Relaxed crystal structures

GdRuGe (Pnma), relaxed in r2SCAN:
{"group": "Pnma", "cell": {"a": 7.123, "b": 4.459, "c": 7.154}, "sites": [["Gd", "4c", 0.0199, 0.25, 0.1893], ["Ru", "4c", 0.3488, 0.25, 0.9355], ["Ge", "4c", 0.198, 0.25, 0.6072]]}

ScBeGe (P63/mmc), relaxed in PBE:
{"group": "P6_3/mmc", "cell": {"a": 3.819, "c": 7.445}, "sites": [["Sc", "2a", 0, 0, 0], ["Be", "2c", "1/3", "2/3", 0.25], ["Ge", "2d", "1/3", "2/3", 0.75]]}

VBeGe (Pnma), relaxed in PBE:
{"group": "Pnma", "cell": {"a": 5.755, "b": 3.644, "c": 6.918}, "sites": [["V", "4c", -0.0019, 0.25, 0.6926], ["Be", "4c", 0.2151, 0.25, 0.0977], ["Ge", "4c", 0.2968, 0.25, 0.414]]}

NbBeGe (Pnma), relaxed in r2SCAN:
{"group": "Pnma", "cell": {"a": 6.144, "b": 3.687, "c": 7.09}, "sites": [["Nb", "4c", -0.0042, 0.25, 0.6887], ["Be", "4c", 0.2092, 0.25, 0.1], ["Ge", "4c", 0.3066, 0.25, 0.4164]]}

VGeSi (Pnma), relaxed in PBE:
{"group": "Pnma", "cell": {"a": 6.138, "b": 3.369, "c": 8.443}, "sites": [["Ge", "4c", 0.0722, 0.25, 0.6328], ["Si", "4c", 0.1299, 0.25, 0.0416], ["V", "4c", 0.2549, 0.25, 0.3291]]}

RuBeGe (Pnma), relaxed in r2SCAN:
{"group": "Pnma", "cell": {"a": 5.806, "b": 3.127, "c": 8.253}, "sites": [["Ge", "4c", 0.086, 0.25, 0.6294], ["Be", "4c", 0.1168, 0.25, 0.0395], ["Ru", "4c", 0.2525, 0.25, 0.3369]]}
